Relaxed structures from a DFT study of these cases:
- an O vacancy with added 2 H near the interface of SiO2 on the polar faces of 4H-SiC
- an O vacancy near the interface of SiO2 on the polar faces of 4H-SiC

They can include metastable forms and reference structures, such as a clean host or a free molecule. Learned potentials proposed many of the starting structures, and made any amorphous part.

A periodic cell (C91H10O62Si120), relaxed in r2SCAN:
283
Lattice="11.0972 0 0 -0.4268 11.089 0 -0.8096 0.6209 25.9901" pbc="T T T"
C 4.053 4.633 0.498
C 4.925 1.632 0.645
C 3.161 7.621 0.621
C 7.954 1.039 0.731
C 0.965 5.298 0.72
C 6.152 6.86 0.692
C 8.275 9.02 0.704
C 10.844 0.108 0.757
C 1.88 2.379 0.752
C 10.008 3.047 0.778
C 7.026 3.887 0.77
C 9.178 6.064 0.805
C 0.178 8.286 0.797
C 5.295 9.812 0.779
C 2.311 10.558 0.753
Si 3.619 2.896 1.228
Si 2.746 5.849 1.164
Si 6.59 2.172 1.343
Si 5.731 5.127 1.285
Si 7.848 7.316 1.347
Si 4.87 8.081 1.325
Si 1.89 8.815 1.337
Si 7.027 10.317 1.261
Si 1.453 0.659 1.373
Si 0.599 3.576 1.376
Si 8.732 4.314 1.381
Si -0.231 6.582 1.427
Si 9.98 9.496 1.373
Si 4.027 11.04 1.357
Si 9.627 1.361 1.488
C 2.746 5.84 3.12
C 6.59 2.149 3.23
C 3.615 2.896 3.157
C 5.723 5.109 3.188
C 7.871 7.315 3.229
C 4.873 8.068 3.211
C 1.901 8.803 3.227
C 7.03 10.309 3.184
C 4.03 11.033 3.237
C 1.464 0.666 3.254
C 9.598 1.385 3.324
C 0.615 3.606 3.256
C 8.732 4.353 3.255
C -0.225 6.569 3.282
C 9.998 9.518 3.255
Si 5.305 3.384 3.836
Si 2.336 4.123 3.816
Si 7.434 5.59 3.848
Si 4.444 6.338 3.818
Si 1.493 7.07 3.846
Si 6.587 8.568 3.83
Si 6.167 0.426 3.855
Si 3.181 1.176 3.851
Si 0.207 1.893 3.914
Si 8.295 2.63 3.883
Si 10.441 4.841 3.885
Si 9.578 7.801 3.882
Si 3.603 9.304 3.86
Si 0.616 10.024 3.875
Si 8.722 10.748 3.892
C 6.168 0.415 5.749
C 5.31 3.379 5.738
C 2.341 4.124 5.73
C 7.439 5.592 5.74
C 4.451 6.341 5.724
C 1.492 7.072 5.744
C 6.588 8.562 5.731
C 3.182 1.171 5.756
C 0.2 1.895 5.79
C 8.295 2.63 5.765
C 10.441 4.848 5.765
C 9.583 7.804 5.765
C 3.606 9.302 5.756
C 0.621 10.028 5.77
C 8.722 10.752 5.774
Si 1.481 0.667 6.402
Si 9.578 1.394 6.381
Si 6.583 2.137 6.373
Si 3.611 2.892 6.384
Si 0.638 3.628 6.379
Si 8.726 4.359 6.369
Si 5.727 5.109 6.357
Si 2.76 5.843 6.38
Si -0.217 6.576 6.37
Si 7.863 7.324 6.358
Si 4.883 8.065 6.368
Si 1.906 8.797 6.389
Si 10.01 9.529 6.393
Si 7.013 10.275 6.391
Si 4.035 11.025 6.387
C 8.732 4.359 8.247
C 5.726 5.113 8.241
C -0.211 6.582 8.248
C 7.863 7.33 8.234
C 1.48 0.67 8.294
C 9.578 1.392 8.253
C 6.58 2.129 8.256
C 3.613 2.887 8.286
C 0.644 3.63 8.258
C 2.758 5.843 8.28
C 4.886 8.064 8.266
C 1.908 8.799 8.282
C 10.014 9.534 8.277
C 7.014 10.278 8.284
C 4.034 11.022 8.286
Si 6.993 3.861 8.836
Si 9.164 6.115 8.829
Si 7.874 0.919 8.907
Si 4.882 1.652 8.94
Si 1.909 2.403 8.926
Si 10.039 3.107 8.85
Si 4.034 4.611 8.918
Si 1.053 5.347 8.916
Si 6.165 6.832 8.889
Si 3.188 7.566 8.919
Si 0.2 8.301 8.905
Si 8.302 9.042 8.895
Si 5.305 9.785 8.923
Si 2.334 10.525 8.924
Si -0.664 11.265 8.906
C 10.052 3.096 10.713
C 6.987 3.855 10.686
C 9.167 6.121 10.68
C 7.876 0.924 10.812
C 1.907 2.412 10.832
C 4.04 4.614 10.826
C 1.053 5.345 10.831
C 6.168 6.832 10.789
C 3.193 7.569 10.828
C 0.199 8.296 10.798
C 8.307 9.038 10.784
C 5.306 9.786 10.832
C 2.332 10.528 10.82
C -0.669 11.273 10.797
C 4.88 1.653 10.874
Si 8.735 4.357 11.108
Si 1.468 0.678 11.414
Si 9.582 1.425 11.446
Si 6.608 2.17 11.443
Si 5.773 5.095 11.398
Si -0.255 6.564 11.413
Si 7.886 7.3 11.392
Si 1.9 8.801 11.432
Si 10.018 9.541 11.402
Si 7.033 10.271 11.413
Si 3.601 2.908 11.502
Si 0.604 3.622 11.465
Si 2.767 5.846 11.468
Si 4.901 8.058 11.469
Si 4.027 11.005 11.508
C 8.744 4.346 12.832
C 1.466 0.683 13.267
C 5.819 5.081 13.282
C -0.283 6.539 13.325
C 7.903 7.271 13.294
C 1.883 8.799 13.312
C 10.027 9.556 13.277
C 7.051 10.255 13.273
C 9.57 1.45 13.415
C 6.626 2.192 13.366
C 0.563 3.625 13.425
C 2.787 5.864 13.38
C 4.917 8.051 13.414
C 3.585 2.935 13.455
C 4.027 10.995 13.473
Si 7.638 5.439 13.809
Si 6.244 0.424 13.936
Si 8.355 2.882 13.879
Si 10.196 4.795 13.868
Si 1.425 7.076 13.922
Si 9.592 7.82 13.873
Si 6.661 8.531 13.948
Si 0.625 10.054 13.899
Si 8.733 10.77 13.924
Si 3.137 1.184 13.979
Si 0.198 1.872 13.996
Si 5.349 3.409 13.967
Si 4.563 6.293 13.953
Si 3.558 9.211 14.045
Si 2.246 4.2 14.059
C 8.716 4.403 15.159
H 6.5 0.396 15.373
H 1.278 7.157 15.373
O 9.497 7.957 15.506
O 0.695 10.231 15.546
O 2.795 1.224 15.581
O 5.504 3.597 15.605
O 4.82 6.141 15.587
O 6.938 8.608 15.589
O 8.72 10.521 15.56
O 0.289 1.634 15.665
O 1.99 4.504 15.676
O 3.359 8.937 15.677
Si 8.438 9.023 16.145
Si 1.454 0.591 16.242
H 8.696 4.441 16.245
H 4.496 10.584 16.343
Si 5.189 4.874 16.554
O 4.333 11.421 16.788
H 10.157 1.659 16.978
Si 2.412 5.122 17.125
O 2.505 6.745 17.151
Si 3.097 8.263 17.16
O 7.13 1.799 17.411
O 3.877 4.519 17.425
O 6.249 5.2 17.727
O 8.63 8.95 17.722
O 1.6 0.429 17.841
Si 5.859 0.858 17.85
O 9.761 1.448 17.836
O 4.565 8.302 17.83
O 2.072 9.117 18.079
O 1.514 4.549 18.343
O 6.106 10.514 18.349
Si 8.42 2.145 18.355
O 8.63 3.759 18.48
O 8.894 6.465 18.668
Si 5.535 9.079 18.861
Si 8.332 7.962 18.966
Si 1.439 10.332 18.951
O 6.728 8.04 19.194
O 3.027 2.55 19.292
Si 5.857 5.041 19.341
Si 4.618 2.168 19.361
Si 8.67 5.056 19.457
O 0.012 10.006 19.621
O 5.425 3.523 19.678
Si 1.904 3.65 19.657
H 4.828 5.992 19.749
O 8.059 1.488 19.796
O 0.541 2.937 20.184
O 7.231 5.243 20.177
O 4.684 9.444 20.174
O 2.424 10.662 20.223
O 9.051 8.533 20.28
O 4.826 1.154 20.618
O 9.812 4.817 20.569
Si 10.062 9.672 20.804
O 2.429 4.616 20.882
Si 3.94 10.705 20.853
Si 8.619 1.149 21.269
Si -0.523 3.56 21.257
O 9.194 10.96 21.266
O 9.508 2.442 21.708
O 1.04 6.684 21.74
O -0.236 9.026 22.061
O 7.315 0.879 22.217
Si 1.632 5.227 22.163
O 4.466 10.563 22.385
O 0.383 4.2 22.465
Si 0.187 7.632 22.741
Si 5.598 11.496 23.11
O 9.957 6.792 23.19
O 2.506 5.493 23.503
O 5.218 1.578 23.841
O 1.134 7.908 24.033
O 8.821 4.462 24.097
O 4.1 3.701 24.224
O 9.751 2.03 24.31
O 5.066 5.991 24.301
O 3.921 8.177 24.268
O 6.663 8.255 24.269
O 2.364 10.108 24.332
O 8.712 10.364 24.33
O -0.008 11.245 24.326
O 2.617 1.579 24.363
O 6.172 10.678 24.368
Si 9.582 5.879 24.464
Si 3.664 5.176 24.598
Si 4.067 2.206 24.752
Si 5.311 7.514 24.813
Si 2.426 8.554 24.762
Si 7.32 9.665 24.845
Si 1.49 11.319 24.902
Si 9.624 11.625 24.882
Si 8.789 3.123 25.041
O 7.436 2.146 25.325
O -0.102 5.665 25.279
O 8.543 6.771 25.346
H 0.989 3.011 25.647
H 6.246 4.494 25.665
H -0.651 8.862 25.691
H 4.448 10.442 25.677

A periodic cell (C91H10O62Si120, charge +2), relaxed in r2SCAN:
283
Lattice="11.0972 0 0 -0.4268 11.089 0 -0.8096 0.6209 25.9901" pbc="T T T"
C 4.052 4.627 0.49
C 4.923 1.632 0.633
C 3.171 7.623 0.614
C 10.849 0.103 0.743
C 7.963 1.036 0.705
C 1.882 2.378 0.745
C 0.961 5.291 0.697
C 6.159 6.853 0.68
C 8.281 9.014 0.688
C 2.315 10.556 0.745
C 10.011 3.041 0.763
C 7.028 3.88 0.756
C 9.185 6.051 0.798
C 0.187 8.282 0.789
C 5.302 9.809 0.768
Si 3.62 2.896 1.222
Si 2.754 5.856 1.154
Si 7.03 10.315 1.246
Si 6.585 2.167 1.326
Si 5.731 5.124 1.273
Si 7.846 7.323 1.343
Si 4.876 8.081 1.316
Si 1.899 8.818 1.331
Si 4.029 11.04 1.345
Si 1.455 0.656 1.363
Si 0.597 3.57 1.368
Si 8.732 4.302 1.375
Si -0.225 6.593 1.43
Si 9.981 9.496 1.361
Si 9.632 1.357 1.476
C 2.756 5.833 3.111
C 1.476 0.659 3.246
C 6.603 2.138 3.216
C 3.626 2.888 3.152
C 0.626 3.599 3.247
C 8.742 4.343 3.248
C 5.735 5.099 3.178
C 7.885 7.306 3.221
C 4.887 8.06 3.202
C 1.915 8.796 3.22
C 10.011 9.51 3.245
C 7.045 10.301 3.172
C 4.043 11.025 3.227
C 9.611 1.377 3.314
C -0.212 6.56 3.276
Si 6.177 0.418 3.847
Si 3.192 1.17 3.845
Si 5.315 3.377 3.828
Si 2.348 4.117 3.81
Si 7.442 5.581 3.842
Si 4.456 6.331 3.811
Si 1.509 7.067 3.843
Si 6.597 8.564 3.824
Si 0.218 1.886 3.908
Si 8.304 2.62 3.876
Si 10.451 4.833 3.88
Si 9.588 7.799 3.879
Si 3.616 9.299 3.854
Si 0.629 10.02 3.869
Si 8.734 10.742 3.884
C 6.188 0.402 5.741
C 3.203 1.159 5.749
C 5.33 3.366 5.73
C 2.361 4.112 5.724
C 7.458 5.579 5.732
C 4.471 6.328 5.716
C 1.513 7.06 5.738
C 6.608 8.55 5.722
C 3.627 9.29 5.749
C 0.22 1.883 5.784
C 8.313 2.616 5.758
C 10.46 4.835 5.759
C 9.603 7.793 5.758
C 0.643 10.017 5.763
C 8.743 10.74 5.765
Si 1.504 0.653 6.398
Si 9.6 1.38 6.377
Si 6.604 2.122 6.371
Si 3.633 2.876 6.381
Si 0.659 3.613 6.375
Si 8.746 4.344 6.364
Si 5.749 5.093 6.354
Si 2.783 5.828 6.377
Si -0.195 6.562 6.365
Si 7.885 7.308 6.352
Si 4.905 8.05 6.364
Si 1.93 8.784 6.385
Si 10.035 9.517 6.387
Si 7.036 10.262 6.386
Si 4.058 11.011 6.384
C 9.604 1.376 8.249
C 8.754 4.342 8.241
C 5.751 5.096 8.239
C -0.185 6.567 8.24
C 7.887 7.312 8.224
C 1.509 0.656 8.288
C 6.604 2.113 8.254
C 3.64 2.871 8.283
C 0.671 3.614 8.255
C 2.786 5.828 8.275
C 4.913 8.048 8.258
C 1.937 8.785 8.276
C 10.044 9.521 8.267
C 7.041 10.263 8.276
C 4.062 11.008 8.281
Si 10.067 3.091 8.849
Si 7.019 3.84 8.841
Si 9.193 6.096 8.824
Si 7.903 0.903 8.909
Si 4.911 1.634 8.947
Si 1.94 2.384 8.928
Si 4.063 4.591 8.924
Si 1.084 5.331 8.913
Si 6.193 6.813 8.89
Si 3.219 7.549 8.92
Si 0.233 8.283 8.9
Si 8.334 9.022 8.885
Si 5.335 9.766 8.919
Si 2.366 10.508 8.924
Si -0.631 11.249 8.906
C 10.084 3.078 10.71
C 7.013 3.832 10.692
C 9.198 6.1 10.671
C 7.91 0.907 10.81
C 1.941 2.395 10.832
C 4.07 4.594 10.831
C 1.086 5.327 10.82
C 6.199 6.813 10.787
C 3.227 7.552 10.825
C 0.236 8.277 10.787
C 8.347 9.012 10.762
C 5.341 9.765 10.82
C 2.37 10.511 10.816
C -0.631 11.258 10.793
C 4.912 1.635 10.881
Si 8.756 4.344 11.111
Si 1.506 0.663 11.424
Si 5.799 5.081 11.411
Si -0.225 6.548 11.409
Si 7.917 7.282 11.391
Si 1.933 8.788 11.437
Si 10.051 9.524 11.394
Si 7.071 10.246 11.394
Si 9.616 1.411 11.453
Si 6.638 2.15 11.469
Si 3.63 2.89 11.526
Si 0.633 3.61 11.466
Si 2.795 5.832 11.472
Si 4.932 8.046 11.48
Si 4.065 10.986 11.515
C 8.784 4.312 12.835
C 7.113 10.21 13.23
C 1.522 0.662 13.275
C 5.855 5.06 13.292
C -0.244 6.515 13.308
C 7.949 7.238 13.283
C 1.923 8.784 13.309
C 10.071 9.531 13.255
C 9.622 1.43 13.41
C 6.665 2.158 13.407
C 0.599 3.607 13.403
C 2.821 5.845 13.372
C 4.959 8.035 13.42
C 3.617 2.908 13.487
C 4.086 10.965 13.465
Si 7.675 5.417 13.821
Si 6.308 0.358 13.932
Si 8.397 2.859 13.899
Si 10.234 4.778 13.869
Si 1.457 7.064 13.918
Si 9.635 7.801 13.867
Si 0.656 10.035 13.907
Si 8.779 10.75 13.902
Si 3.199 1.138 14.009
Si 0.253 1.859 13.998
Si 5.381 3.397 14.005
Si 4.588 6.284 13.963
Si 6.713 8.506 13.953
Si 2.264 4.19 14.066
Si 3.596 9.2 14.076
C 8.762 4.39 15.163
H 6.25 11.227 15.32
H 1.284 7.15 15.361
O 9.566 7.95 15.491
O 0.675 10.218 15.546
O 8.773 10.524 15.528
O 2.932 1.039 15.629
O 5.52 3.646 15.629
O 4.796 6.156 15.593
O 7.026 8.574 15.579
O 0.41 1.664 15.654
O 1.937 4.514 15.656
O 3.344 8.942 15.684
H 5.226 1.184 16.039
Si 8.518 9.03 16.134
Si 1.5 0.557 16.255
H 8.744 4.437 16.25
Si 5.13 4.898 16.585
H 10.232 1.877 17.058
Si 2.337 5.153 17.11
O 2.456 6.765 17.108
Si 3.02 8.287 17.161
Si 5.916 1.006 17.291
O 7.222 1.967 17.362
O 3.791 4.518 17.407
O 5.91 10.53 17.556
O 8.783 9.03 17.698
O 6.153 5.257 17.772
O 1.6 0.451 17.853
O 9.818 1.639 17.896
O 4.424 8.318 17.938
O 1.943 9.118 18.035
O 4.776 1.482 18.32
O 1.38 4.661 18.312
Si 8.434 2.267 18.403
O 8.572 3.877 18.63
Si 5.526 9.31 18.566
O 8.799 6.584 18.741
Si 8.321 8.12 18.952
O 6.72 8.309 18.987
Si 1.422 10.347 18.959
O 2.745 2.667 19.395
Si 5.7 5.189 19.374
Si 4.318 2.383 19.564
Si 8.528 5.206 19.563
O 5.189 3.705 19.75
Si 1.67 3.815 19.677
H 4.693 6.191 19.706
O 0.008 10.088 19.682
O 8.035 1.496 19.777
O 4.993 10.04 19.887
O 0.283 3.166 20.192
O 7.061 5.394 20.222
O 2.483 10.621 20.174
O 8.965 8.707 20.3
O 4.569 1.423 20.836
O 9.605 5.032 20.752
Si 10.025 9.794 20.842
Si 3.976 10.896 20.778
O 2.274 4.745 20.886
Si 8.569 1.238 21.279
Si -0.71 3.743 21.342
O 9.22 11.114 21.325
O 9.335 2.595 21.754
O 0.991 6.794 21.787
O -0.312 9.121 22.111
O 7.271 0.924 22.215
Si 1.537 5.323 22.204
O 4.5 10.544 22.283
O 0.267 4.325 22.533
Si 0.129 7.734 22.775
Si 5.574 11.478 23.082
O 9.91 6.872 23.223
O 2.463 5.527 23.527
O 5.178 1.519 23.866
O 8.815 4.472 24.095
O 1.089 7.987 24.07
O 4.084 3.7 24.198
O 9.764 2.026 24.301
O 5.056 5.982 24.293
O 3.92 8.174 24.257
O 6.677 8.228 24.266
O 2.414 10.14 24.337
O 8.707 10.359 24.321
O 6.157 10.645 24.333
O -0.006 11.214 24.323
O 2.573 1.61 24.37
Si 9.569 5.892 24.444
Si 3.648 5.176 24.576
Si 4.041 2.208 24.732
Si 2.432 8.578 24.748
Si 5.309 7.505 24.791
Si 7.315 9.654 24.817
Si 1.491 11.323 24.887
Si 9.627 11.614 24.859
Si 8.795 3.118 25.018
O 7.441 2.134 25.311
O -0.115 5.698 25.276
O 8.538 6.765 25.365
H 0.994 3.011 25.64
H 6.251 4.488 25.651
H -0.638 8.854 25.684
H 4.459 10.441 25.666

A periodic cell (C91H10O62Si120, charge +2), relaxed in r2SCAN:
283
Lattice="11.0972 0 0 -0.4268 11.089 0 -0.8096 0.6209 25.9901" pbc="T T T"
C 4.06 4.643 0.492
C 4.931 1.642 0.636
C 3.171 7.637 0.618
C 10.848 0.123 0.749
C 7.958 1.05 0.725
C 1.884 2.392 0.748
C 0.97 5.311 0.715
C 6.157 6.872 0.69
C 8.277 9.035 0.694
C 2.316 10.57 0.746
C 10.011 3.06 0.769
C 7.031 3.9 0.767
C 9.182 6.076 0.807
C 0.183 8.299 0.793
C 5.302 9.825 0.774
Si 3.624 2.907 1.22
Si 2.753 5.863 1.154
Si 6.594 2.185 1.335
Si 5.737 5.139 1.28
Si 7.853 7.33 1.341
Si 4.878 8.095 1.321
Si 1.895 8.829 1.329
Si 7.032 10.331 1.256
Si 4.032 11.052 1.349
Si 1.457 0.672 1.364
Si 0.603 3.589 1.368
Si 8.736 4.327 1.377
Si -0.226 6.595 1.422
Si 9.983 9.51 1.364
Si 9.631 1.375 1.48
C 2.751 5.854 3.116
C 6.594 2.162 3.227
C 3.62 2.909 3.154
C 5.728 5.122 3.187
C 7.875 7.33 3.228
C 4.878 8.083 3.21
C 1.905 8.817 3.224
C 7.034 10.322 3.183
C 4.034 11.047 3.233
C 1.468 0.679 3.25
C 9.601 1.399 3.32
C 0.618 3.62 3.252
C 8.735 4.367 3.255
C -0.221 6.583 3.28
C 10 9.533 3.25
Si 6.171 0.44 3.846
Si 3.184 1.19 3.841
Si 5.309 3.398 3.828
Si 2.34 4.137 3.805
Si 7.438 5.605 3.841
Si 4.448 6.352 3.809
Si 1.497 7.083 3.837
Si 6.592 8.582 3.823
Si 0.21 1.907 3.905
Si 8.298 2.644 3.876
Si 10.445 4.855 3.878
Si 9.582 7.816 3.875
Si 3.607 9.318 3.85
Si 0.619 10.038 3.866
Si 8.726 10.762 3.883
C 6.171 0.43 5.749
C 5.314 3.394 5.738
C 2.344 4.138 5.727
C 7.443 5.609 5.742
C 4.455 6.356 5.723
C 1.494 7.087 5.742
C 6.591 8.579 5.732
C 3.185 1.186 5.753
C 0.202 1.91 5.788
C 8.298 2.645 5.766
C 10.444 4.863 5.765
C 9.586 7.821 5.766
C 3.608 9.317 5.755
C 0.622 10.043 5.77
C 8.726 10.768 5.774
Si 5.731 5.124 6.347
Si 7.866 7.341 6.35
Si 1.483 0.682 6.389
Si 9.581 1.409 6.372
Si 6.587 2.152 6.362
Si 3.613 2.907 6.371
Si 0.641 3.642 6.367
Si 8.729 4.375 6.36
Si 2.764 5.857 6.367
Si -0.215 6.592 6.359
Si 4.886 8.08 6.356
Si 1.908 8.812 6.375
Si 10.012 9.545 6.386
Si 7.017 10.291 6.38
Si 4.037 11.04 6.374
C 5.729 5.128 8.245
C -0.211 6.599 8.248
C 7.864 7.349 8.24
C 1.482 0.686 8.293
C 9.581 1.409 8.258
C 6.584 2.145 8.261
C 3.616 2.903 8.284
C 0.646 3.644 8.257
C 8.733 4.375 8.252
C 2.761 5.858 8.278
C 4.888 8.08 8.266
C 1.909 8.815 8.28
C 10.014 9.552 8.285
C 7.017 10.297 8.288
C 4.037 11.038 8.287
Si 10.042 3.125 8.842
Si 6.996 3.877 8.828
Si 9.165 6.132 8.821
Si 7.879 0.937 8.899
Si 4.884 1.671 8.922
Si 1.912 2.419 8.914
Si 4.035 4.626 8.907
Si 1.055 5.363 8.899
Si 6.166 6.847 8.877
Si 3.188 7.582 8.903
Si 0.201 8.318 8.893
Si 8.3 9.063 8.89
Si 5.31 9.801 8.903
Si 2.334 10.54 8.905
Si -0.66 11.284 8.899
C 10.053 3.116 10.715
C 6.988 3.871 10.695
C 9.164 6.139 10.684
C 7.883 0.944 10.834
C 1.91 2.428 10.833
C 4.04 4.628 10.829
C 1.054 5.361 10.821
C 6.168 6.847 10.792
C 3.192 7.586 10.825
C 0.198 8.316 10.799
C 8.301 9.063 10.811
C 5.313 9.803 10.832
C 2.331 10.543 10.815
C -0.663 11.294 10.807
C 4.884 1.671 10.876
Si 8.737 4.373 11.106
Si 1.476 0.699 11.411
Si 9.598 1.449 11.445
Si 6.608 2.19 11.425
Si 5.769 5.109 11.389
Si -0.251 6.579 11.39
Si 7.884 7.314 11.379
Si 4.896 8.073 11.441
Si 1.901 8.817 11.421
Si 10.024 9.564 11.395
Si 7.026 10.301 11.405
Si 3.599 2.923 11.495
Si 0.607 3.642 11.45
Si 2.764 5.86 11.451
Si 4.023 11.02 11.456
C 8.739 4.36 12.836
C 1.484 0.698 13.279
C 5.816 5.097 13.282
C -0.283 6.552 13.302
C 7.904 7.291 13.314
C 1.884 8.818 13.31
C 10.023 9.578 13.283
C 9.592 1.475 13.445
C 6.627 2.208 13.42
C 0.565 3.647 13.412
C 2.782 5.879 13.368
C 4.914 8.071 13.412
C 7.032 10.298 13.366
C 4.024 11 13.447
C 3.582 2.941 13.474
Si 6.172 0.465 13.804
Si 7.634 5.442 13.819
Si 9.611 7.832 13.839
Si 8.379 2.906 13.903
Si 10.202 4.813 13.86
Si 4.547 6.306 13.929
Si 1.421 7.09 13.905
Si 6.649 8.527 13.875
Si 0.63 10.07 13.901
Si 8.763 10.81 13.932
Si 3.152 1.182 13.982
Si 0.239 1.902 14.007
Si 5.33 3.445 13.983
Si 2.24 4.216 14.048
Si 3.55 9.22 14.052
C 8.726 4.428 15.169
H 1.248 7.177 15.349
O 9.542 7.941 15.489
H 5.978 0.603 15.618
O 2.979 1.029 15.618
O 5.492 3.638 15.622
O 4.8 6.199 15.561
O 0.666 10.233 15.553
O 8.738 10.55 15.583
O 0.451 1.688 15.669
O 1.974 4.489 15.662
O 7.001 8.602 15.66
O 3.387 8.963 15.686
Si 1.538 0.566 16.249
Si 8.652 9.063 16.191
H 6.365 9.151 16.189
H 8.708 4.466 16.255
Si 5.164 4.944 16.538
H 10.422 1.834 17.115
Si 2.361 5.14 17.102
O 2.401 6.758 17.077
Si 3.041 8.241 17.13
Si 6.176 0.743 17.163
O 7.435 1.711 17.267
O 3.852 4.601 17.412
O 6.007 10.245 17.506
O 6.252 5.338 17.657
O 1.647 0.43 17.847
O 4.862 1.34 17.848
O 8.803 8.992 17.752
O 9.983 1.522 17.92
O 4.487 8.128 17.858
O 2.056 9.117 18.054
O 1.448 4.603 18.317
Si 8.582 2.136 18.377
O 8.653 3.757 18.496
Si 5.552 9.059 18.608
O 8.92 6.477 18.672
Si 8.404 7.981 18.973
O 6.786 8.111 18.999
Si 1.458 10.329 18.957
Si 4.505 2.244 19.191
O 2.952 2.641 19.212
O 5.501 3.477 19.321
Si 5.864 5.05 19.251
Si 8.677 5.067 19.469
Si 1.835 3.723 19.643
O 0.042 10.017 19.648
O 8.109 1.396 19.734
H 4.797 5.911 19.749
O 4.963 9.812 19.86
O 7.208 5.243 20.128
O 0.494 2.988 20.172
O 2.511 10.638 20.168
O 9.045 8.568 20.306
O 4.847 1.282 20.424
O 9.791 4.865 20.602
Si 4.039 10.832 20.704
Si 10.087 9.693 20.842
O 2.406 4.653 20.862
Si 8.631 1.153 21.26
Si -0.542 3.598 21.281
O 9.229 10.985 21.289
O 9.468 2.481 21.67
O 1.04 6.7 21.748
O -0.219 9.038 22.082
O 7.315 0.918 22.18
Si 1.632 5.247 22.175
O 4.532 10.617 22.219
O 0.385 4.213 22.474
Si 0.197 7.641 22.767
Si 5.611 11.509 23.077
O 9.96 6.807 23.195
O 2.522 5.493 23.498
O 5.189 1.554 23.806
O 1.153 7.916 24.044
O 8.829 4.471 24.083
O 4.13 3.708 24.215
O 9.747 2.038 24.29
O 5.072 6.005 24.294
O 3.94 8.204 24.258
O 6.679 8.254 24.265
O 2.38 10.13 24.317
O 8.709 10.381 24.318
O 6.165 10.66 24.313
O -0.005 11.253 24.316
O 2.609 1.603 24.358
Si 9.582 5.887 24.467
Si 3.68 5.18 24.598
Si 4.068 2.213 24.742
Si 5.321 7.524 24.811
Si 2.446 8.578 24.761
Si 7.323 9.671 24.832
Si 1.493 11.334 24.893
Si 9.627 11.637 24.873
Si 8.79 3.132 25.031
O 7.434 2.153 25.314
O -0.098 5.676 25.275
O 8.542 6.775 25.347
H 0.993 3.024 25.643
H 6.253 4.508 25.662
H -0.646 8.874 25.687
H 4.458 10.456 25.672
